Relaxed structures from a DFT study of the aqueous equilibrium [Au(H2O)2]⁺ + C3H4N2 ⇌ [Au(C3H4N2)(H2O)]⁺ + H2O; ligand, in any protonation state: imidazole

They can include metastable forms and fragments. Learned potentials proposed many of the starting structures.

A dissolved species (1 Au, 3 C, 6 H, 2 N and 1 O atoms, charge +1, singlet), relaxed in B3LYP-D4 in a continuum of water:
13
pbc="F F F"
Au -0.279 -1.728 0.493
C 0.326 2.064 -1.174
C 0.085 0.72 -1.274
N 0.042 0.193 0.007
C 0.251 1.195 0.863
N 0.425 2.333 0.173
H 0.432 2.838 -1.929
H -0.058 0.102 -2.156
H 0.28 1.12 1.947
O -0.605 -3.717 1.038
H 0.003 -4.338 0.598
H 0.601 3.246 0.59
H -1.504 -4.028 0.824

A dissolved species (1 Au, 3 C, 6 H, 2 N and 1 O atoms, charge +1, singlet), relaxed in B3LYP-D4 in a continuum of water:
13
pbc="F F F"
Au -0.912 -1.222 -0.991
C 0.668 1.692 1.565
C -0.375 0.984 1.031
N 0.14 0.082 0.114
C 1.465 0.24 0.092
N 1.806 1.207 0.959
H 0.699 2.484 2.308
H -1.44 1.054 1.234
H 2.17 -0.314 -0.522
O -1.978 -2.608 -2.134
H -2.155 -2.298 -3.04
H 2.759 1.523 1.135
H -2.848 -2.824 -1.752

A dissolved species with 12 outer waters (1 Au, 3 C, 30 H, 2 N and 13 O atoms, charge +1, singlet), relaxed in B3LYP-D4 in a continuum of water:
49
pbc="F F F"
Au 0.021 -0.22 -0.818
C -0.65 2.699 -3.758
C -0.577 1.391 -3.35
N -0.235 1.379 -2.008
C -0.107 2.651 -1.618
N -0.351 3.465 -2.655
H -0.884 3.138 -4.723
H -0.742 0.475 -3.91
H 0.155 2.99 -0.619
O 0.326 -1.822 0.447
H 0.08 -2.708 0.025
H -0.305 4.504 -2.589
H -0.296 -1.763 1.246
O 1.078 3.478 1.498
H 1.211 3.657 2.441
H 1.712 2.748 1.279
O 0.668 -0.889 4.202
H 0.536 0.024 4.5
H 1.36 -0.834 3.501
O -1.37 -4.564 2.206
H -0.698 -5.089 2.667
H -1.067 -4.523 1.268
O 1.687 5.643 -0.078
H 1.927 6.374 0.512
H 1.464 4.886 0.521
O 0.525 -5.703 -2.299
H 0.792 -6.563 -1.936
H 1.342 -5.331 -2.668
O 2.821 1.515 0.727
H 2.706 0.655 1.197
H 2.565 1.324 -0.19
O -0.035 6.187 -2.119
H -0.837 6.604 -1.769
H 0.551 6.05 -1.331
O -1.264 -1.843 2.518
H -1.308 -2.828 2.595
H -0.664 -1.511 3.231
O -2.925 -2.827 -1.255
H -3.03 -2.129 -0.56
H -2.774 -2.337 -2.077
O -0.647 -4.064 -0.426
H -0.228 -4.651 -1.101
H -1.479 -3.698 -0.823
O 2.429 -0.903 2.037
H 3.223 -1.451 2.136
H 1.846 -1.389 1.413
O -3.186 -0.922 0.733
H -2.532 -1.17 1.426
H -2.835 -0.101 0.353
